Relaxed structures from a DFT study of CHF3 adsorbed on bare amorphous InGaZnO4

They can include metastable forms and reference structures, such as a clean host or a free molecule. Learned potentials proposed many of the starting structures, and made any amorphous part.

A slab (CF3Ga12H7In12O51Zn12), relaxed in r2SCAN+rVV10 with the first 49 atoms held:
98
Lattice="10.829 0 0 0.3179 10.7511 0 0 0 28" pbc="T T F"
H 6.159 1.301 5.038
H 9.985 6.903 5
O 6.706 1.677 5.732
H 1.831 8.44 5.737
O 10.09 6.826 5.95
H 6.772 5.285 6.134
O 8.868 9.608 6.05
O 2.513 8.651 6.381
H 3.297 10.146 6.561
Zn 3.717 7.121 6.902
Zn 6.086 3.032 7.03
O 6.423 4.947 6.963
O 2.601 5.678 7.016
In 7.698 0.346 7.124
Zn 0.766 6.134 7.088
Ga 9.493 8.29 7.071
O 3.888 10.652 7.162
O 5.386 7.717 7.442
O 4.489 2.702 8.114
O 0.259 7.92 8.051
O 1.716 3.176 8.243
Zn 1.709 9.127 8.236
Ga 4.83 9.322 8.173
O 7.258 2.042 8.269
In 2.622 1.39 8.402
H 9.552 5.044 8.396
O 10.501 5.272 8.447
O 8.415 7.617 8.45
O 6.345 10.305 8.376
In 3.377 4.463 8.578
In 6.727 6.307 8.645
O 9.246 10.389 8.787
O 0.994 0.127 8.881
O 3.435 8.629 9.243
In 5.629 1.426 9.6
O 8.09 4.944 9.619
O 4.987 5.459 9.582
Ga 10.218 0.599 9.681
O 9.913 2.411 9.734
Zn 8.079 2.971 9.749
In 10.23 7.105 9.838
In 7.68 9.351 9.783
In 0.573 3.853 9.89
O 3.678 0.929 10.12
O 2.184 5.177 10.183
Zn 4.381 7.154 10.381
O 6.287 7.765 10.385
O 6.467 2.804 10.964
Zn 2.419 8.977 10.968
O 6.561 0.066 11.006
O 0.613 8.412 10.982
O 10.432 5.526 11.192
O 8.834 8.291 11.178
Zn 5.694 4.553 11.286
O 1.503 2.467 11.405
Ga 8.695 5.006 11.418
O 9.986 0.286 11.529
Ga 2.919 1.265 11.796
O 3.234 7.313 11.917
Ga 7.114 7.516 12.121
Ga 10.215 9.245 12.073
In 2.371 5.394 12.225
O 7.149 5.662 12.16
O 9.02 3.417 12.291
O 2.873 10.257 12.29
In 10.653 2.04 12.616
O 4.261 4.57 12.598
In 6.387 1.163 12.681
O 4.345 1.686 12.9
O 5.786 8.392 13.245
Zn 3.893 8.48 13.356
O 8.352 7.823 13.552
Ga 4.697 3.292 13.848
O 1.221 4.707 13.813
O 6.535 2.888 13.93
O 10.681 9.579 13.856
O 1.368 1.498 13.987
Ga 8.27 3.39 14.015
Zn 1.881 10.406 14.008
O 7.472 10.626 14.231
O 9.386 1.955 14.379
Zn 9.027 0.105 14.496
Ga 7.035 8.875 14.535
O 2.513 8.733 14.668
O 8.851 4.948 14.823
Zn 0.82 8.051 14.833
Ga 10.743 5.03 15.142
Ga 8.593 6.806 15.095
In 1.959 3.059 15.211
O 3.899 3.34 15.433
O 10.45 6.832 15.479
O 7.41 7.849 15.993
O 0.44 3.79 16.313
F 10.124 10.733 16.632
H 10.191 1.992 16.772
F 0.971 0.803 16.951
C 10.499 1.04 17.209
F 10.303 0.953 18.508

A slab (CF3Ga12H7In12O51Zn12), relaxed in r2SCAN+rVV10 with the first 49 atoms held:
98
Lattice="10.829 0 0 0.3179 10.7511 0 0 0 28" pbc="T T F"
H 6.159 1.301 5.038
H 9.985 6.903 5
O 6.706 1.677 5.732
H 1.831 8.44 5.737
O 10.09 6.826 5.95
H 6.772 5.285 6.134
O 8.868 9.608 6.05
O 2.513 8.651 6.381
H 3.297 10.146 6.561
Zn 3.717 7.121 6.902
Zn 6.086 3.032 7.03
O 6.423 4.947 6.963
O 2.601 5.678 7.016
In 7.698 0.346 7.124
Zn 0.766 6.134 7.088
Ga 9.493 8.29 7.071
O 3.888 10.652 7.162
O 5.386 7.717 7.442
O 4.489 2.702 8.114
O 0.259 7.92 8.051
O 1.716 3.176 8.243
Zn 1.709 9.127 8.236
Ga 4.83 9.322 8.173
O 7.258 2.042 8.269
In 2.622 1.39 8.402
H 9.552 5.044 8.396
O 10.501 5.272 8.447
O 8.415 7.617 8.45
O 6.345 10.305 8.376
In 3.377 4.463 8.578
In 6.727 6.307 8.645
O 9.246 10.389 8.787
O 0.994 0.127 8.881
O 3.435 8.629 9.243
In 5.629 1.426 9.6
O 8.09 4.944 9.619
O 4.987 5.459 9.582
Ga 10.218 0.599 9.681
O 9.913 2.411 9.734
Zn 8.079 2.971 9.749
In 10.23 7.105 9.838
In 7.68 9.351 9.783
In 0.573 3.853 9.89
O 3.678 0.929 10.12
O 2.184 5.177 10.183
Zn 4.381 7.154 10.381
O 6.287 7.765 10.385
O 6.467 2.804 10.964
Zn 2.419 8.977 10.968
O 6.559 0.065 11.005
O 0.613 8.411 10.987
O 10.435 5.528 11.192
O 8.832 8.292 11.18
Zn 5.695 4.552 11.284
O 1.504 2.469 11.422
Ga 8.695 5.01 11.417
O 9.989 0.283 11.528
Ga 2.922 1.264 11.795
O 3.233 7.313 11.916
Ga 7.114 7.516 12.122
Ga 10.212 9.244 12.078
In 2.367 5.396 12.224
O 7.147 5.663 12.159
O 9.022 3.424 12.285
O 2.865 10.26 12.29
In 10.65 2.033 12.619
O 4.256 4.57 12.592
In 6.389 1.156 12.686
O 4.344 1.683 12.902
O 5.785 8.39 13.245
Zn 3.894 8.473 13.359
O 8.351 7.816 13.554
Ga 4.7 3.293 13.842
O 1.219 4.716 13.819
O 6.532 2.887 13.923
O 10.677 9.575 13.864
O 1.351 1.487 14.024
Ga 8.265 3.388 14.007
Zn 1.872 10.396 14.003
O 7.473 10.619 14.229
O 9.374 1.95 14.349
Zn 9.027 0.102 14.527
Ga 7.035 8.872 14.537
O 2.508 8.723 14.664
O 8.844 4.94 14.828
Zn 0.817 8.035 14.825
Ga 10.732 5.019 15.149
Ga 8.587 6.799 15.097
In 1.966 3.078 15.191
O 3.904 3.357 15.428
O 10.446 6.822 15.482
O 7.405 7.842 15.995
O 0.44 3.772 16.312
F 9.739 0.179 16.641
H 10.133 2.182 16.882
F 8.198 1.656 17.11
C 9.489 1.399 17.299
F 9.707 1.163 18.58

A slab (CF3Ga12H7In12O51Zn12), relaxed in r2SCAN+rVV10 with the first 49 atoms held:
98
Lattice="10.829 0 0 0.3179 10.7511 0 0 0 28" pbc="T T F"
H 6.159 1.301 5.038
H 9.985 6.903 5
O 6.706 1.677 5.732
H 1.831 8.44 5.737
O 10.09 6.826 5.95
H 6.772 5.285 6.134
O 8.868 9.608 6.05
O 2.513 8.651 6.381
H 3.297 10.146 6.561
Zn 3.717 7.121 6.902
Zn 6.086 3.032 7.03
O 6.423 4.947 6.963
O 2.601 5.678 7.016
In 7.698 0.346 7.124
Zn 0.766 6.134 7.088
Ga 9.493 8.29 7.071
O 3.888 10.652 7.162
O 5.386 7.717 7.442
O 4.489 2.702 8.114
O 0.259 7.92 8.051
O 1.716 3.176 8.243
Zn 1.709 9.127 8.236
Ga 4.83 9.322 8.173
O 7.258 2.042 8.269
In 2.622 1.39 8.402
H 9.552 5.044 8.396
O 10.501 5.272 8.447
O 8.415 7.617 8.45
O 6.345 10.305 8.376
In 3.377 4.463 8.578
In 6.727 6.307 8.645
O 9.246 10.389 8.787
O 0.994 0.127 8.881
O 3.435 8.629 9.243
In 5.629 1.426 9.6
O 8.09 4.944 9.619
O 4.987 5.459 9.582
Ga 10.218 0.599 9.681
O 9.913 2.411 9.734
Zn 8.079 2.971 9.749
In 10.23 7.105 9.838
In 7.68 9.351 9.783
In 0.573 3.853 9.89
O 3.678 0.929 10.12
O 2.184 5.177 10.183
Zn 4.381 7.154 10.381
O 6.287 7.765 10.385
O 6.467 2.804 10.964
Zn 2.419 8.977 10.968
O 6.559 0.065 11.005
O 0.613 8.41 10.986
O 10.435 5.528 11.192
O 8.832 8.292 11.18
Zn 5.695 4.552 11.284
O 1.504 2.47 11.422
Ga 8.695 5.01 11.417
O 9.99 0.283 11.528
Ga 2.922 1.264 11.795
O 3.234 7.313 11.916
Ga 7.114 7.516 12.122
Ga 10.213 9.244 12.078
In 2.368 5.396 12.224
O 7.148 5.663 12.159
O 9.021 3.423 12.285
O 2.865 10.26 12.29
In 10.65 2.033 12.62
O 4.257 4.569 12.592
In 6.388 1.157 12.685
O 4.344 1.683 12.903
O 5.785 8.39 13.245
Zn 3.894 8.472 13.36
O 8.351 7.817 13.555
Ga 4.7 3.294 13.843
O 1.219 4.718 13.819
O 6.532 2.888 13.923
O 10.677 9.574 13.863
O 1.353 1.488 14.023
Ga 8.266 3.389 14.007
Zn 1.873 10.397 14.004
O 7.474 10.62 14.229
O 9.376 1.952 14.353
Zn 9.028 0.102 14.523
Ga 7.035 8.873 14.537
O 2.507 8.723 14.663
O 8.845 4.941 14.829
Zn 0.815 8.038 14.828
Ga 10.732 5.022 15.149
Ga 8.586 6.8 15.098
In 1.965 3.078 15.192
O 3.903 3.357 15.428
O 10.445 6.825 15.486
O 7.404 7.843 15.995
O 0.438 3.773 16.311
F 9.779 0.169 16.623
H 10.138 2.174 16.883
F 8.214 1.607 17.128
C 9.513 1.375 17.298
F 9.751 1.13 18.575
